Relaxed point defects in Ca2MgO3 (P-3m1)

Each is one defect in a periodic cell, named by the atoms that it adds and removes. Nearby atoms may have rearranged, and its site needn't be the most stable one. Unless it was free, the lattice is the bulk crystal's, which may come from another functional.

One Mg vacancy (Ca18Mg8O27, charge +2, atomic moments summing to 1.7 μB), loosely relaxed in r2SCAN:
53
Lattice="-9.7709 0 0 -4.8854 -8.4618 0 -4.8854 2.8206 7.999" pbc="T T T"
Mg -8.032 -8.431 0.033
Mg -9.786 -5.642 0.035
Mg -4.878 -2.776 0.005
Mg -1.624 -2.79 0.005
Mg -6.523 -5.646 0.053
Mg -8.154 -3 0.063
O -9.824 -7.497 1.229
O -11.45 -4.756 1.191
O -8.158 -4.701 1.217
O -4.848 -4.694 1.181
O -9.748 -2.095 1.213
O -6.47 -1.856 1.172
O -3.235 -1.855 1.168
O -6.639 -7.402 1.26
Ca -8.14 -1.017 2.542
Ca -11.372 -0.903 2.499
Ca -14.763 -6.517 2.601
Ca -13.019 -3.727 2.618
Ca -6.497 -3.743 2.611
Ca -4.844 -0.935 2.631
Ca -8.178 -6.56 2.662
Ca -11.321 -6.511 2.726
Ca -9.795 -3.811 2.676
O -9.739 0.036 3.898
O -13.031 -5.643 3.97
O -14.657 -2.805 4.024
O -11.385 -2.808 4.025
O -8.145 -2.796 4
O -6.537 0.016 3.958
O -16.292 -5.617 4.055
O -9.773 -5.632 4.134
O -13.025 0.034 4.071
Ca -9.797 -1.799 5.348
Ca -14.62 -4.668 5.412
Ca -13.012 -1.878 5.426
Ca -6.498 -1.86 5.4
Ca -11.351 0.926 5.366
Ca -8.17 0.955 5.351
Ca -11.366 -4.672 5.543
Ca -8.132 -4.621 5.492
Ca -4.93 0.92 5.466
O -9.699 -3.52 6.845
O -11.409 -0.891 6.848
O -8.148 -0.871 6.797
O -6.632 1.799 6.811
O -9.749 1.883 6.804
O -16.275 -3.751 6.891
O -13.015 -3.759 6.873
O -14.653 -0.935 6.857
O -12.957 1.856 6.945
Mg -8.145 -2.519 7.917
O -13.165 2.77 7.997
Mg -11.044 2.798 7.989

One Mg vacancy (Ca18Mg8O27, charge +1, atomic moments summing to 0.9 μB), loosely relaxed in r2SCAN:
53
Lattice="-9.7709 0 0 -4.8854 -8.4618 0 -4.8854 2.8206 7.999" pbc="T T T"
Mg -7.993 -8.453 0.007
Mg -6.509 -5.654 0.044
Mg -9.792 -5.643 0.033
Mg -4.874 -2.779 0.006
O -8.258 -0.048 0.008
Mg -8.175 -2.989 0.082
O -9.841 -7.498 1.231
O -11.459 -4.774 1.187
O -8.153 -4.713 1.217
O -4.853 -4.692 1.183
O -9.739 -2.102 1.245
O -6.453 -1.87 1.185
O -3.239 -1.855 1.168
O -6.647 -7.401 1.267
Ca -8.155 -1.025 2.533
Ca -11.354 -0.908 2.484
Ca -14.77 -6.522 2.596
Ca -13.009 -3.729 2.614
Ca -6.505 -3.75 2.614
Ca -4.838 -0.931 2.633
Ca -8.179 -6.565 2.655
Ca -11.324 -6.509 2.738
Ca -9.795 -3.808 2.673
O -9.748 0.039 3.884
O -6.536 0.009 3.947
O -13.044 -5.639 3.954
O -14.657 -2.807 4.023
O -11.397 -2.806 4.026
O -8.135 -2.8 4.007
O -16.296 -5.619 4.059
O -9.767 -5.641 4.133
O -13.032 0.031 4.076
Ca -9.793 -1.793 5.349
Ca -14.617 -4.673 5.415
Ca -13.01 -1.878 5.431
Ca -6.501 -1.85 5.405
Ca -11.353 0.922 5.362
Ca -8.163 0.96 5.362
Ca -8.152 -4.622 5.524
Ca -4.946 0.948 5.507
Ca -11.349 -4.686 5.565
O -9.707 -3.498 6.821
O -8.144 -0.862 6.799
O -6.641 1.813 6.761
O -9.763 1.88 6.802
O -13.021 -3.758 6.87
O -16.267 -3.739 6.876
O -14.652 -0.938 6.856
O -11.418 -0.882 6.852
O -12.921 1.836 6.946
Mg -8.163 -2.515 7.901
Mg -6.495 0.091 7.99
Mg -11.055 2.775 7.998

One Mg vacancy (Ca18Mg8O27, charge +3, atomic moments summing to 2.6 μB), loosely relaxed in r2SCAN:
53
Lattice="-9.7709 0 0 -4.8854 -8.4618 0 -4.8854 2.8206 7.999" pbc="T T T"
Mg -8.096 -8.445 0.017
Mg -9.781 -5.642 0.035
Mg -6.529 -5.609 0.028
Mg -4.874 -2.782 0.003
Mg -1.63 -2.793 0.01
O -8.35 -0.092 -0.001
Mg -6.177 -0.028 -0.001
Mg -8.132 -3.003 0.061
O -9.809 -7.502 1.223
O -6.642 -7.41 1.203
O -11.433 -4.732 1.185
O -8.142 -4.71 1.216
O -4.84 -4.701 1.178
O -9.733 -2.047 1.201
O -6.464 -1.855 1.164
O -3.231 -1.852 1.165
Ca -11.385 -0.927 2.525
Ca -14.749 -6.501 2.61
Ca -13.014 -3.723 2.615
Ca -6.49 -3.74 2.607
Ca -8.119 -1.028 2.562
Ca -4.845 -0.939 2.627
Ca -8.181 -6.556 2.666
Ca -11.314 -6.505 2.704
Ca -9.78 -3.794 2.666
O -9.742 0.039 3.899
O -16.295 -5.623 4.049
O -13.026 -5.648 3.967
O -14.655 -2.808 4.025
O -11.377 -2.804 4.026
O -8.134 -2.802 4.015
O -6.535 0.023 3.962
O -9.762 -5.631 4.117
O -13.018 0.038 4.058
Ca -14.624 -4.667 5.419
Ca -13.019 -1.878 5.431
Ca -6.486 -1.861 5.416
Ca -9.781 -1.801 5.356
Ca -11.357 0.927 5.381
Ca -8.173 0.949 5.351
Ca -11.383 -4.668 5.519
Ca -8.133 -4.623 5.489
Ca -4.927 0.92 5.465
O -8.137 -0.87 6.805
O -6.65 1.819 6.831
O -9.751 1.884 6.811
O -16.293 -3.772 6.921
O -13.018 -3.758 6.872
O -9.718 -3.535 6.868
O -14.644 -0.924 6.868
O -11.404 -0.905 6.852
O -12.97 1.859 6.94
Mg -8.13 -2.522 7.923

One Mg vacancy (Ca48Mg23O72, charge -2), relaxed in r2SCAN:
143
Lattice="4.8854 8.4618 -7.999 4.8854 8.4618 7.999 9.7709 -5.6412 -7.999" pbc="T T T"
Ca 13.077 1.906 -13.545
Ca 14.658 4.644 -13.546
O 11.403 2.818 -12.004
O 13.032 5.638 -12.004
Ca 11.417 0.951 -10.604
Ca 9.783 3.753 -10.579
Ca 13.039 3.754 -10.623
Ca 8.174 6.562 -10.589
Ca 11.411 6.574 -10.579
Ca 14.656 6.56 -10.604
O 11.418 -0.897 -9.161
O 9.781 1.879 -9.162
O 13.039 1.889 -9.17
O 8.174 4.666 -9.154
O 11.417 4.69 -9.164
O 14.654 4.686 -9.17
O 6.685 7.422 -9.218
O 9.816 7.511 -9.153
O 13.034 7.513 -9.162
O 16.257 7.483 -9.161
Mg 9.777 -0.003 -8.007
Mg 8.144 2.822 -7.995
Mg 11.415 2.819 -7.994
Mg 9.774 5.638 -7.994
Mg 13.037 5.628 -7.994
Mg 6.492 5.676 -7.993
Mg 8.102 8.461 -7.993
Mg 11.399 8.459 -7.995
Mg 14.662 8.457 -8.007
O 9.774 -1.862 -6.838
O 8.148 0.942 -6.834
O 11.408 0.952 -6.827
O 6.533 3.721 -6.832
O 9.784 3.759 -6.829
O 13.035 3.756 -6.824
O 4.886 6.374 -6.767
O 8.161 6.569 -6.828
O 11.407 6.569 -6.829
O 14.65 6.567 -6.827
O 9.814 9.404 -6.832
O 13.028 9.395 -6.834
O 16.27 9.389 -6.838
O 6.692 9.503 -6.768
Ca 6.469 7.547 -5.543
Ca 8.14 -0.963 -5.432
Ca 11.403 -0.955 -5.427
Ca 6.514 1.867 -5.418
Ca 9.773 1.88 -5.421
Ca 13.031 1.881 -5.378
Ca 4.884 4.653 -5.398
Ca 8.134 4.706 -5.422
Ca 11.408 4.695 -5.394
Ca 14.657 4.697 -5.378
Ca 9.762 7.525 -5.422
Ca 13.029 7.519 -5.421
Ca 16.299 7.525 -5.427
Ca 11.41 10.348 -5.418
Ca 8.182 10.366 -5.398
Ca 14.674 10.355 -5.432
O 4.886 -2.821 -3.999
O 6.509 -0.01 -3.999
O 9.744 -0.013 -4.024
O 4.888 2.79 -3.975
O 8.141 2.816 -3.999
O 11.393 2.822 -3.996
O 14.653 2.822 -3.959
O 3.254 5.636 -4.002
O 6.519 5.636 -4.002
O 9.771 5.64 -3.999
O 13.023 5.645 -3.997
O 4.89 8.459 -4.04
O 8.149 8.459 -4.002
O 11.402 8.465 -3.999
O 14.654 8.491 -4.024
O 6.516 11.287 -4.003
O 9.798 11.294 -3.975
O 13.033 11.291 -3.999
Ca 4.868 0.926 -2.566
Ca 8.132 0.933 -2.581
Ca 11.36 0.915 -2.6
Ca 3.244 3.756 -2.572
Ca 6.514 3.762 -2.577
Ca 9.781 3.756 -2.576
Ca 4.886 6.584 -2.621
Ca 8.134 6.586 -2.605
Ca 11.408 6.575 -2.577
Ca 14.658 6.628 -2.601
Ca 6.511 9.4 -2.621
Ca 9.769 9.401 -2.578
Ca 13.028 9.414 -2.581
Ca 8.139 12.236 -2.572
Ca 11.403 12.244 -2.567
Ca 13.074 3.734 -2.456
O 12.85 1.777 -1.231
O 3.273 1.892 -1.161
O 6.514 1.885 -1.164
O 9.728 1.877 -1.167
O 4.892 4.714 -1.172
O 8.135 4.711 -1.17
O 11.381 4.712 -1.171
O 14.657 4.907 -1.232
O 6.507 7.525 -1.174
O 9.758 7.522 -1.17
O 13.009 7.56 -1.167
O 8.134 10.329 -1.172
O 11.394 10.339 -1.164
O 9.768 13.143 -1.161
Mg 1.61 2.787 0
Mg 4.881 2.824 0.008
Mg 8.144 2.822 -0.004
Mg 11.442 2.818 -0.005
Mg 3.262 5.648 0
Mg 9.768 5.642 -0.004
Mg 13.049 5.606 -0.005
Mg 6.506 5.653 -0.004
Mg 4.886 8.461 0
Mg 8.128 8.462 -0.005
Mg 11.399 8.46 -0.004
Mg 6.51 11.274 0
Mg 9.765 11.284 0.009
Mg 8.162 14.135 0
O 3.286 3.798 1.162
O 6.508 3.768 1.163
O 9.726 3.77 1.155
O 12.857 3.858 1.22
O 4.888 6.595 1.171
O 8.125 6.59 1.165
O 11.369 6.615 1.155
O 6.503 9.392 1.171
O 9.761 9.402 1.163
O 8.124 12.177 1.162
Ca 4.887 4.72 2.605
Ca 8.131 4.707 2.58
Ca 11.368 4.718 2.591
Ca 6.503 7.527 2.624
Ca 9.76 7.527 2.58
Ca 8.126 10.33 2.605
O 3.255 5.635 4.003
O 6.51 5.643 4.005
O 8.139 8.463 4.005
O 6.517 11.286 4.003
Ca 4.884 6.636 5.546
Ca 6.465 9.375 5.547

O in place of one Mg atom (Ca18Mg8O28, atomic moments summing to 1.8 μB), loosely relaxed in r2SCAN:
54
Lattice="-9.7709 0 0 -4.8854 -8.4618 0 -4.8854 2.8206 7.999" pbc="T T T"
O -14.078 -8.124 0.531
O -12.969 -7.473 1.087
O -3.266 -1.887 1.147
O -9.835 -7.536 1.162
O -6.691 -7.407 1.206
O -11.442 -4.752 1.16
O -8.165 -4.716 1.166
O -4.879 -4.695 1.156
O -9.76 -2.093 1.209
O -6.505 -1.878 1.156
Ca -14.74 -6.557 2.547
Ca -8.166 -1.022 2.542
Ca -11.379 -0.929 2.462
Ca -8.211 -6.577 2.627
Ca -13.026 -3.755 2.588
Ca -9.8 -3.825 2.627
Ca -6.532 -3.771 2.578
Ca -4.879 -0.945 2.588
Ca -11.381 -6.572 2.66
O -9.766 0.001 3.872
O -13.054 -5.65 3.954
O -6.535 -5.64 3.99
O -11.413 -2.823 3.987
O -8.151 -2.839 3.987
O -4.901 -2.832 3.988
O -6.534 -0.02 3.953
O -3.265 -0.013 3.985
O -9.801 -5.661 4.061
Ca -9.793 -1.842 5.332
Ca -11.375 0.897 5.334
Ca -8.169 0.922 5.347
Ca -14.659 -4.707 5.386
Ca -13.033 -1.886 5.393
Ca -6.518 -1.883 5.386
Ca -11.379 -4.73 5.522
Ca -8.178 -4.725 5.521
Ca -4.895 0.969 5.525
O -16.299 -3.77 6.833
O -13.048 -3.77 6.819
O -9.762 -3.546 6.787
O -14.672 -0.955 6.82
O -11.402 -0.944 6.813
O -8.158 -0.927 6.795
O -12.832 1.78 6.783
O -6.674 1.788 6.759
O -9.764 1.857 6.794
Mg -8.155 -2.64 7.92
Mg -11.248 2.712 7.916
Mg -14.68 -2.836 7.991
Mg -11.428 -2.797 7.987
Mg -13.023 -0.035 7.986
Mg -9.772 -0.003 7.972
Mg -6.523 0.034 7.963
Mg -8.116 2.788 7.961

O in place of one Mg atom (Ca18Mg8O28, charge +1, atomic moments summing to 0.9 μB), loosely relaxed in r2SCAN:
54
Lattice="-9.7709 0 0 -4.8854 -8.4618 0 -4.8854 2.8206 7.999" pbc="T T T"
Mg -6.537 -5.684 0.014
Mg -8.169 -3.014 0.062
O -12.98 -7.69 0.882
O -4.882 -4.713 1.14
O -3.26 -1.88 1.144
O -9.804 -7.521 1.185
O -6.651 -7.43 1.233
O -11.444 -4.77 1.152
O -8.16 -4.726 1.185
O -9.747 -2.123 1.212
O -6.488 -1.885 1.158
Ca -14.725 -6.583 2.516
Ca -8.156 -1.028 2.546
Ca -11.376 -0.93 2.462
Ca -11.375 -6.572 2.647
Ca -8.187 -6.583 2.618
Ca -13.026 -3.763 2.576
Ca -9.815 -3.839 2.64
Ca -6.505 -3.776 2.585
Ca -4.859 -0.953 2.601
O -13.046 -5.665 3.932
O -9.789 0.014 3.895
O -6.535 -5.645 4.018
O -11.413 -2.825 3.988
O -8.151 -2.827 3.986
O -4.891 -2.828 3.986
O -13.045 0.013 4.041
O -6.532 -0.011 3.954
O -9.79 -5.667 4.078
Ca -9.812 -1.813 5.331
Ca -11.375 0.916 5.331
Ca -14.634 -4.702 5.374
Ca -8.151 -4.625 5.423
Ca -13.027 -1.892 5.397
Ca -6.505 -1.878 5.386
Ca -8.184 0.93 5.356
Ca -11.383 -4.726 5.506
Ca -4.955 0.932 5.458
O -6.649 1.783 6.738
O -16.264 -3.762 6.819
O -13.033 -3.774 6.829
O -9.749 -3.535 6.762
O -14.653 -0.941 6.831
O -11.445 -0.887 6.823
O -8.159 -0.928 6.788
O -9.804 1.866 6.786
O -12.972 2.037 7.082
Mg -8.158 -2.639 7.911
O -18.704 -5.639 7.973
Mg -14.67 -2.848 7.998
Mg -9.779 0.012 7.972
Mg -6.531 0.036 7.962
Mg -11.106 2.804 7.991
Mg -8.017 2.815 7.986
